Relaxed structures: Fm-3m TaN(100) on Fm-3m NaF(100)

5 cells of TaN(100) on 5 of NaF(100), with [03-1] along [01-3]; the film is strained by +3.6% and +3.6% in the plane and −1.2% along its normal. The learned potential PET-MAD placed the film on the substrate, for up to three pairs of terminations. DFT then relaxed up to 6 Å on each side of the interface, with the rest of the substrate held and the rest of the film rigid, and the same atoms of each slab alone.

The interface (40 F, 30 N, 40 Na and 30 Ta atoms), relaxed in r2SCAN+rVV10:
140
Lattice="3.2144 6.4288 0 -6.4288 3.2144 0 0 0 43.2" pbc="T T F"
Na -1.607 1.605 6.705
F -6.427 3.213 6.668
F -3.212 3.213 6.668
F 0.002 3.213 6.668
Na -4.821 4.819 6.705
Na -1.607 4.819 6.705
Na 1.608 4.819 6.705
F -3.212 6.427 6.668
F 0.002 6.427 6.668
Na -1.607 8.033 6.705
F -1.6 1.611 8.985
Na -6.423 3.217 8.979
Na -3.209 3.217 8.979
Na 0.006 3.217 8.979
F -4.814 4.825 8.985
F -1.6 4.825 8.985
F 1.615 4.825 8.985
Na -3.209 6.432 8.979
Na 0.006 6.432 8.979
F -1.6 8.04 8.985
F 0 0 11.273
Na -1.607 1.607 11.273
F -3.214 3.214 11.273
F 0 3.214 11.273
Na -4.822 4.822 11.273
Na -1.607 4.822 11.273
Na 1.607 4.822 11.273
F -3.214 6.429 11.273
F 0 6.429 11.273
Na -1.607 8.036 11.273
Na 0 0 13.546
F -1.607 1.607 13.546
Na -3.214 3.214 13.546
Na 0 3.214 13.546
F -4.822 4.822 13.546
F -1.607 4.822 13.546
F 1.607 4.822 13.546
Na -3.214 6.429 13.546
Na 0 6.429 13.546
F -1.607 8.036 13.546
F 0 0 15.819
Na -1.607 1.607 15.819
F -3.214 3.214 15.819
F 0 3.214 15.819
Na -4.822 4.822 15.819
Na -1.607 4.822 15.819
Na 1.607 4.822 15.819
F -3.214 6.429 15.819
F 0 6.429 15.819
Na -1.607 8.036 15.819
Na 0.001 0.012 18.112
F -1.609 1.615 18.109
Na -3.22 3.224 18.104
Na -0.001 3.219 18.121
F -4.829 4.829 18.119
F -1.608 4.829 18.108
F 1.607 4.829 18.093
Na -3.223 6.428 18.116
Na -0.004 6.436 18.102
F -1.616 8.037 18.102
Na 1.61 4.86 20.337
Na -1.635 1.626 20.394
F -3.219 3.241 20.368
F 0.041 3.241 20.437
Na -4.825 4.801 20.444
Na -1.628 4.836 20.395
F 0.009 6.4 20.391
F 3.187 6.439 20.416
F -3.27 6.46 20.426
Na -1.595 8.045 20.376
F -1.621 8.061 22.542
F -1.675 1.599 22.603
F -1.608 4.825 22.613
Na -0.028 3.163 22.687
Na -3.219 6.489 22.71
Na 0.02 0.063 22.767
Na -3.206 3.224 22.757
F -4.828 4.812 22.794
Na -0.072 6.431 22.752
F 1.729 5 23.31
N -2.861 3.586 25.29
N -0.279 5.706 25.315
N -0.72 1.1 25.417
N -4.745 6.29 25.369
Ta -4.97 4.219 25.646
Ta 1.877 5.141 25.581
N -2.236 8.101 25.609
Ta -0.641 3.519 25.745
Ta -2.42 5.833 25.738
Ta 0.365 7.814 25.701
Ta -0.962 1.077 27.648
Ta -2.848 3.713 27.609
Ta -0.037 5.707 27.63
Ta -4.58 6.115 27.615
N -5.142 3.872 27.7
N 2.036 5.199 27.738
N -0.071 7.947 27.74
Ta -2.304 8.045 27.684
N -0.448 3.34 27.755
N -2.282 5.86 27.8
N -0.703 0.893 29.821
N -2.728 3.843 29.801
N -4.838 6.268 29.789
N -1.919 8.299 29.846
Ta -2.914 1.519 29.925
Ta -0.694 3.13 29.867
Ta -4.861 4.093 29.939
Ta 2.243 5.119 29.938
N -0.176 5.616 29.872
Ta -2.533 6.113 29.916
Ta -0.939 1.003 31.994
N -0.638 3.238 32.044
Ta -2.868 3.574 31.994
N -5.138 3.881 32.044
N 1.934 5.167 32.044
Ta -0.296 5.503 31.994
N -2.567 5.81 32.044
Ta -4.797 6.146 31.994
N 0.005 7.738 32.044
Ta -2.225 8.074 31.994
N -0.678 1.157 34.129
N -2.607 3.728 34.129
N -0.035 5.657 34.129
N -4.535 6.3 34.129
N -1.964 8.228 34.129
Ta -2.939 1.477 34.247
Ta -0.367 3.405 34.247
Ta -4.867 4.048 34.247
Ta 2.204 5.334 34.247
Ta -2.296 5.977 34.247
Ta -0.915 1.07 36.187
Ta -2.843 3.642 36.187
Ta -0.272 5.57 36.187
Ta -4.772 6.213 36.187
Ta -2.2 8.142 36.187
N -0.57 3.328 36.488
N -5.07 3.971 36.488
N 2.001 5.256 36.488
N -2.499 5.899 36.488
N 0.073 7.828 36.488

The strained slab of Fm-3m TaN(100) alone (30 N and 30 Ta atoms), relaxed in r2SCAN+rVV10:
60
Lattice="3.2144 6.4288 0 -6.4288 3.2144 0 0 0 25.6" pbc="T T F"
N -0.876 1.183 7.177
N -2.966 3.729 7.159
N 1.552 3.195 7.266
N -0.382 5.679 7.389
N -2.263 8.202 7.431
Ta -5.122 4.223 7.541
Ta -0.765 3.383 7.574
Ta 1.9 5.455 7.576
Ta -2.623 5.923 7.593
Ta 0.13 7.957 7.574
Ta -1.08 1.062 9.506
Ta -2.977 3.82 9.483
Ta -4.688 6.137 9.485
N -0.616 3.411 9.583
N -5.285 3.923 9.605
Ta -0.162 5.826 9.6
N -0.175 8.049 9.624
Ta -2.43 8.155 9.558
N 1.854 5.177 9.654
N -2.389 5.954 9.674
N -0.826 0.976 11.685
N 1.455 3.124 11.663
N -2.851 3.9 11.679
N -2.049 8.36 11.729
Ta -3.024 1.583 11.805
Ta -0.809 3.221 11.781
Ta -4.984 4.16 11.806
Ta 2.116 5.189 11.82
N -0.318 5.671 11.768
Ta -2.678 6.181 11.803
Ta -1.059 1.072 13.878
N -0.758 3.308 13.928
Ta -2.988 3.644 13.878
N -5.258 3.951 13.928
N 1.814 5.236 13.928
Ta -0.416 5.572 13.878
N -2.686 5.879 13.928
Ta -4.917 6.215 13.878
N -0.115 7.808 13.928
Ta -2.345 8.144 13.878
N -0.798 1.226 16.013
N -2.727 3.798 16.013
N -0.155 5.726 16.013
N -4.655 6.369 16.013
N -2.084 8.298 16.013
Ta -3.058 1.546 16.131
Ta -0.487 3.475 16.131
Ta -4.987 4.118 16.131
Ta 2.085 5.404 16.131
Ta -2.416 6.046 16.131
Ta -1.034 1.14 18.071
Ta -2.963 3.711 18.071
Ta -0.392 5.64 18.071
Ta -4.892 6.283 18.071
Ta -2.32 8.211 18.071
N -0.69 3.397 18.372
N -5.19 4.04 18.372
N 1.881 5.326 18.372
N -2.619 5.969 18.372
N -0.047 7.897 18.372
